Relaxed point defects in B9C2N9 (R3m)

Each is one defect in a periodic cell, named by the atoms that it adds and removes. Nearby atoms may have rearranged, and its site needn't be the most stable one. Unless it was free, the lattice is the bulk crystal's, which may come from another functional.

One interstitial H atom (B225C50HN225, atomic moments summing to 0.6 μB), loosely relaxed in r2SCAN:
501
Lattice="-12.7436 0 0 -6.3718 -11.0363 0 -6.3718 -3.6787 20.8677" pbc="T T T"
H -19.117 -11.035 0.8
C -16.577 -11.037 1.643
C -14.019 -11.038 1.63
C -11.469 -11.038 1.63
C -8.91 -11.037 1.643
C -17.847 -8.839 1.643
C -15.295 -8.831 1.632
C -12.744 -8.83 1.63
C -10.193 -8.831 1.632
C -7.64 -8.838 1.643
C -16.568 -6.622 1.63
C -14.018 -6.622 1.63
C -11.469 -6.622 1.63
C -8.919 -6.622 1.63
C -6.372 -6.625 1.633
C -15.293 -4.414 1.63
C -12.744 -4.412 1.632
C -10.194 -4.414 1.63
C -7.646 -4.415 1.63
C -5.098 -4.415 1.63
C -14.013 -2.198 1.643
C -11.474 -2.198 1.643
C -8.923 -2.206 1.634
C -6.372 -2.208 1.63
C -3.821 -2.207 1.634
C -19.116 -11.037 1.893
C -15.293 -10.301 2.116
C -12.744 -10.3 2.115
C -10.194 -10.301 2.116
C -16.567 -8.094 2.116
C -14.018 -8.094 2.114
C -11.469 -8.094 2.114
C -8.92 -8.094 2.116
C -6.372 -8.096 2.121
C -15.292 -5.887 2.115
C -12.744 -5.886 2.114
C -10.196 -5.887 2.115
C -7.646 -5.887 2.115
C -5.098 -5.887 2.115
C -14.018 -3.678 2.116
C -11.47 -3.679 2.116
C -8.921 -3.679 2.115
C -6.372 -3.679 2.114
C -3.823 -3.679 2.115
C -10.197 -1.471 2.121
C -7.647 -1.472 2.115
C -5.098 -1.472 2.115
C -2.547 -1.471 2.121
C -17.835 -10.297 2.19
C -7.653 -10.297 2.19
C -12.744 -1.479 2.19
N -17.823 -10.291 3.723
N -15.29 -10.301 3.677
N -12.744 -10.302 3.672
N -10.198 -10.301 3.677
N -7.665 -10.29 3.723
N -16.566 -8.091 3.677
N -14.018 -8.094 3.672
N -11.47 -8.094 3.672
N -8.922 -8.091 3.677
N -6.373 -8.094 3.682
N -15.294 -5.886 3.672
N -12.744 -5.887 3.672
N -10.195 -5.886 3.672
N -7.646 -5.887 3.673
N -5.099 -5.887 3.673
N -14.02 -3.682 3.677
N -11.468 -3.682 3.677
N -8.921 -3.679 3.672
N -6.372 -3.679 3.671
N -3.824 -3.679 3.673
N -12.744 -1.493 3.723
N -10.196 -1.472 3.681
N -7.647 -1.473 3.672
N -5.098 -1.473 3.673
N -2.549 -1.472 3.682
B -20.398 -11.777 4.223
B -17.835 -11.777 4.223
B -15.291 -11.773 4.194
B -10.197 -11.773 4.194
B -19.116 -9.557 4.223
B -16.554 -9.558 4.213
B -14.017 -9.565 4.19
B -11.472 -9.565 4.19
B -8.935 -9.558 4.213
B -17.841 -7.357 4.194
B -15.292 -7.357 4.19
B -12.744 -7.358 4.188
B -10.197 -7.357 4.19
B -7.648 -7.357 4.194
B -16.568 -5.15 4.189
B -14.019 -5.153 4.19
B -11.469 -5.153 4.19
B -8.921 -5.15 4.189
B -6.373 -5.15 4.19
B -12.744 -2.959 4.213
B -15.294 -2.945 4.194
B -10.195 -2.945 4.194
B -7.646 -2.944 4.19
B -5.099 -2.944 4.19
B -6.373 -0.737 4.189
N -12.744 -11.773 5.746
N -14.017 -9.565 5.748
N -11.471 -9.565 5.748
N -15.292 -7.357 5.748
N -12.744 -7.358 5.745
N -10.196 -7.357 5.748
N -16.567 -5.15 5.746
N -14.019 -5.152 5.748
N -11.469 -5.152 5.748
N -8.921 -5.15 5.746
N -6.372 -5.151 5.746
N -7.647 -2.943 5.746
N -5.098 -2.944 5.746
N -20.393 -11.774 5.768
N -17.839 -11.774 5.768
N -15.291 -11.773 5.75
N -10.197 -11.773 5.75
N -19.116 -9.562 5.768
N -16.561 -9.562 5.762
N -8.927 -9.562 5.762
N -17.841 -7.357 5.75
N -7.648 -7.357 5.75
N -12.744 -2.95 5.762
N -15.294 -2.945 5.75
N -10.195 -2.945 5.75
B -19.116 -11.037 6.291
B -16.562 -11.036 6.286
B -14.017 -11.036 6.275
B -11.471 -11.036 6.275
B -8.927 -11.036 6.286
B -17.838 -8.825 6.286
B -15.289 -8.827 6.28
B -12.744 -8.829 6.275
B -10.2 -8.827 6.28
B -7.65 -8.825 6.286
B -16.566 -6.621 6.275
B -14.018 -6.623 6.275
B -11.471 -6.623 6.275
B -8.922 -6.621 6.275
B -6.372 -6.621 6.276
B -15.293 -4.417 6.275
B -12.744 -4.42 6.28
B -10.195 -4.417 6.275
B -7.647 -4.415 6.274
B -5.098 -4.415 6.274
B -14.021 -2.213 6.286
B -11.468 -2.213 6.286
B -8.92 -2.208 6.276
B -6.372 -2.208 6.274
B -3.825 -2.208 6.276
N -19.116 -11.037 7.839
N -16.565 -11.036 7.835
N -14.017 -11.037 7.828
N -11.47 -11.037 7.828
N -8.923 -11.036 7.835
N -17.84 -8.828 7.835
N -15.29 -8.828 7.831
N -12.744 -8.829 7.828
N -10.197 -8.828 7.831
N -7.648 -8.828 7.835
N -16.567 -6.621 7.828
N -14.018 -6.622 7.828
N -11.469 -6.622 7.828
N -8.921 -6.621 7.828
N -6.372 -6.621 7.829
N -15.293 -4.416 7.828
N -12.744 -4.417 7.832
N -10.194 -4.416 7.828
N -7.646 -4.415 7.827
N -5.098 -4.415 7.827
N -14.019 -2.21 7.835
N -11.469 -2.21 7.835
N -8.92 -2.208 7.829
N -6.372 -2.208 7.827
N -3.824 -2.208 7.829
B -17.84 -10.3 8.362
B -15.29 -10.3 8.359
B -12.744 -10.301 8.356
B -10.198 -10.3 8.359
B -7.648 -10.3 8.362
B -19.116 -8.092 8.36
B -16.565 -8.092 8.359
B -14.017 -8.093 8.357
B -11.471 -8.093 8.357
B -8.923 -8.092 8.359
B -15.292 -5.887 8.356
B -12.744 -5.888 8.357
B -10.196 -5.887 8.356
B -7.647 -5.886 8.356
B -5.098 -5.886 8.356
B -14.019 -3.682 8.359
B -11.469 -3.682 8.359
B -8.92 -3.68 8.356
B -6.372 -3.679 8.354
B -3.824 -3.68 8.356
B -15.294 -1.473 8.36
B -12.744 -1.474 8.362
B -10.194 -1.473 8.36
B -7.646 -1.472 8.356
B -5.099 -1.472 8.356
N -21.664 -12.508 9.911
N -19.115 -12.508 9.913
N -16.567 -12.508 9.911
N -14.018 -12.508 9.907
N -11.469 -12.508 9.908
N -20.39 -10.301 9.912
N -17.841 -10.301 9.912
N -15.292 -10.3 9.91
N -12.744 -10.301 9.908
N -10.196 -10.3 9.91
N -19.115 -8.093 9.911
N -16.566 -8.093 9.91
N -14.018 -8.093 9.909
N -11.47 -8.093 9.909
N -8.921 -8.093 9.91
N -17.841 -5.886 9.907
N -15.293 -5.886 9.908
N -12.744 -5.887 9.909
N -10.195 -5.886 9.908
N -7.646 -5.886 9.908
N -16.567 -3.679 9.908
N -14.018 -3.68 9.91
N -11.469 -3.68 9.91
N -8.921 -3.679 9.908
N -6.372 -3.679 9.907
B -20.39 -11.773 10.44
B -17.841 -11.773 10.44
B -15.292 -11.773 10.437
B -12.744 -11.773 10.436
B -10.196 -11.773 10.437
B -19.116 -9.565 10.44
B -16.566 -9.565 10.439
B -14.017 -9.565 10.437
B -11.47 -9.565 10.437
B -8.922 -9.565 10.439
B -17.841 -7.357 10.437
B -15.292 -7.357 10.437
B -12.744 -7.358 10.437
B -10.196 -7.357 10.437
B -7.647 -7.357 10.437
B -16.567 -5.151 10.436
B -14.018 -5.151 10.437
B -11.469 -5.151 10.437
B -8.921 -5.151 10.436
B -6.372 -5.15 10.435
B -15.293 -2.944 10.437
B -12.744 -2.944 10.439
B -10.195 -2.944 10.437
B -7.646 -2.943 10.435
B -5.098 -2.943 10.435
N -20.389 -11.772 11.991
N -17.841 -11.772 11.991
N -15.293 -11.771 11.989
N -12.744 -11.772 11.988
N -10.194 -11.771 11.989
N -19.115 -9.565 11.991
N -16.567 -9.565 11.99
N -14.018 -9.564 11.989
N -11.469 -9.564 11.989
N -8.921 -9.565 11.99
N -17.84 -7.359 11.989
N -15.292 -7.358 11.989
N -12.744 -7.358 11.989
N -10.195 -7.358 11.989
N -7.647 -7.359 11.989
N -16.566 -5.151 11.988
N -14.017 -5.151 11.989
N -11.47 -5.151 11.989
N -8.921 -5.151 11.987
N -6.372 -5.151 11.986
N -15.291 -2.943 11.989
N -12.744 -2.943 11.99
N -10.196 -2.943 11.989
N -7.647 -2.943 11.986
N -5.097 -2.943 11.987
B -19.116 -11.037 12.52
B -16.567 -11.036 12.519
B -14.018 -11.036 12.516
B -11.469 -11.036 12.516
B -8.921 -11.036 12.519
B -17.841 -8.83 12.519
B -15.292 -8.829 12.518
B -12.744 -8.829 12.517
B -10.195 -8.829 12.518
B -7.647 -8.83 12.519
B -16.566 -6.622 12.516
B -14.018 -6.622 12.517
B -11.47 -6.622 12.516
B -8.921 -6.622 12.516
B -6.372 -6.623 12.515
B -15.292 -4.415 12.516
B -12.744 -4.415 12.518
B -10.196 -4.415 12.516
B -7.646 -4.415 12.514
B -5.097 -4.415 12.514
B -14.018 -2.207 12.519
B -11.47 -2.208 12.519
B -8.921 -2.207 12.515
B -6.372 -2.207 12.515
B -3.823 -2.207 12.515
N -22.936 -13.243 14.066
N -20.389 -13.244 14.071
N -17.842 -13.244 14.071
N -15.294 -13.243 14.066
N -12.743 -13.242 14.065
N -21.664 -11.036 14.071
N -19.115 -11.037 14.073
N -16.567 -11.036 14.071
N -14.018 -11.034 14.067
N -11.469 -11.034 14.067
N -20.39 -8.83 14.071
N -17.841 -8.83 14.071
N -15.292 -8.829 14.071
N -12.743 -8.827 14.069
N -10.195 -8.829 14.071
N -19.115 -6.624 14.066
N -16.565 -6.624 14.067
N -14.016 -6.623 14.069
N -11.471 -6.623 14.069
N -8.922 -6.624 14.067
N -17.84 -4.415 14.065
N -15.29 -4.416 14.068
N -12.744 -4.415 14.071
N -10.197 -4.416 14.067
N -7.647 -4.416 14.065
B -21.663 -12.508 14.599
B -19.115 -12.508 14.601
B -16.568 -12.508 14.599
B -14.019 -12.506 14.592
B -11.468 -12.506 14.592
B -20.39 -10.301 14.601
B -17.841 -10.301 14.601
B -15.293 -10.3 14.598
B -12.744 -10.298 14.595
B -10.195 -10.3 14.598
B -19.115 -8.095 14.599
B -16.566 -8.094 14.598
B -14.018 -8.094 14.599
B -11.47 -8.094 14.599
B -8.921 -8.094 14.598
B -17.84 -5.888 14.592
B -15.29 -5.888 14.595
B -12.744 -5.887 14.599
B -10.198 -5.888 14.595
B -7.647 -5.888 14.592
B -16.565 -3.679 14.592
B -14.017 -3.679 14.598
B -11.47 -3.679 14.598
B -8.923 -3.679 14.592
B -6.372 -3.679 14.591
N -14.02 -12.504 16.141
N -11.467 -12.504 16.141
N -12.744 -10.295 16.146
N -17.838 -5.89 16.141
N -15.287 -5.889 16.146
N -10.2 -5.889 16.146
N -7.649 -5.89 16.141
N -16.562 -3.679 16.141
N -8.925 -3.679 16.141
N -6.372 -3.679 16.14
N -21.663 -12.507 16.152
N -19.115 -12.508 16.154
N -16.568 -12.507 16.152
N -20.39 -10.301 16.155
N -17.841 -10.301 16.155
N -15.292 -10.299 16.152
N -10.195 -10.299 16.152
N -19.115 -8.095 16.152
N -16.565 -8.094 16.152
N -14.017 -8.093 16.153
N -11.47 -8.093 16.153
N -8.922 -8.094 16.152
N -12.744 -5.887 16.153
N -14.017 -3.68 16.152
N -11.471 -3.68 16.152
B -20.389 -11.772 16.683
B -17.841 -11.772 16.683
B -15.293 -11.771 16.678
B -12.744 -11.764 16.664
B -10.194 -11.771 16.678
B -19.115 -9.565 16.683
B -16.567 -9.565 16.683
B -14.018 -9.563 16.681
B -11.469 -9.563 16.681
B -8.921 -9.565 16.683
B -17.84 -7.359 16.678
B -15.291 -7.359 16.681
B -12.744 -7.358 16.683
B -10.196 -7.359 16.681
B -7.647 -7.359 16.678
B -16.56 -5.155 16.664
B -14.016 -5.151 16.681
B -11.471 -5.151 16.681
B -8.928 -5.155 16.664
B -6.372 -5.156 16.663
B -15.291 -2.943 16.678
B -12.744 -2.944 16.683
B -10.197 -2.943 16.678
B -7.651 -2.94 16.663
B -5.093 -2.941 16.663
N -24.203 -13.973 18.206
N -21.662 -13.98 18.234
N -19.115 -13.979 18.238
N -16.569 -13.98 18.234
N -14.028 -13.973 18.206
N -22.938 -11.77 18.234
N -20.39 -11.772 18.238
N -17.841 -11.772 18.238
N -15.293 -11.77 18.234
N -12.743 -11.756 18.209
N -21.664 -9.565 18.238
N -19.115 -9.565 18.238
N -16.567 -9.565 18.238
N -14.018 -9.563 18.237
N -11.469 -9.563 18.237
N -20.391 -7.359 18.234
N -17.839 -7.359 18.234
N -15.291 -7.359 18.237
N -12.743 -7.357 18.239
N -10.196 -7.359 18.238
N -19.115 -5.162 18.206
N -16.553 -5.158 18.209
N -14.016 -5.151 18.237
N -11.471 -5.151 18.238
N -8.934 -5.158 18.209
B -12.744 -13.224 18.716
B -17.824 -4.424 18.716
B -7.663 -4.424 18.716
B -22.937 -13.243 18.754
B -20.39 -13.244 18.767
B -17.841 -13.244 18.767
B -15.294 -13.243 18.754
B -21.664 -11.036 18.767
B -19.116 -11.036 18.767
B -16.567 -11.036 18.767
B -14.018 -11.035 18.761
B -11.469 -11.035 18.76
B -20.39 -8.829 18.767
B -17.841 -8.829 18.767
B -15.293 -8.829 18.767
B -12.744 -8.829 18.768
B -10.195 -8.829 18.767
B -19.115 -6.624 18.754
B -16.565 -6.623 18.761
B -14.018 -6.622 18.768
B -11.47 -6.622 18.768
B -8.922 -6.623 18.761
B -15.291 -4.416 18.76
B -12.744 -4.414 18.767
B -10.196 -4.416 18.761
N -22.942 -13.246 20.317
N -20.391 -13.244 20.323
N -17.839 -13.244 20.323
N -15.289 -13.246 20.317
N -12.743 -13.214 20.255
N -21.665 -11.037 20.323
N -19.115 -11.036 20.323
N -16.566 -11.037 20.323
N -14.016 -11.04 20.322
N -11.471 -11.04 20.322
N -20.389 -8.828 20.323
N -17.841 -8.828 20.323
N -15.292 -8.829 20.324
N -12.743 -8.831 20.324
N -10.195 -8.829 20.324
N -19.115 -6.618 20.317
N -16.569 -6.619 20.322
N -14.019 -6.621 20.324
N -11.468 -6.621 20.324
N -8.918 -6.619 20.323
N -17.815 -4.429 20.255
N -15.296 -4.414 20.322
N -12.743 -4.415 20.324
N -10.191 -4.414 20.323
N -7.672 -4.429 20.255
B -6.371 -3.679 20.363
B -21.666 -12.509 20.849
B -19.115 -12.508 20.849
B -16.565 -12.509 20.849
B -14.016 -12.516 20.845
B -11.471 -12.516 20.845
B -20.39 -10.301 20.849
B -17.841 -10.301 20.849
B -15.291 -10.303 20.848
B -10.196 -10.302 20.848
B -19.115 -8.091 20.849
B -16.568 -8.091 20.848
B -14.018 -8.093 20.85
B -11.47 -8.093 20.85
B -8.92 -8.091 20.849
B -17.847 -5.88 20.845
B -12.744 -5.886 20.85
B -7.64 -5.88 20.845
B -16.575 -3.677 20.845
B -14.02 -3.679 20.848
B -11.467 -3.679 20.849
B -8.912 -3.677 20.846
B -12.744 -10.304 20.851
B -15.295 -5.885 20.851
B -10.192 -5.885 20.851
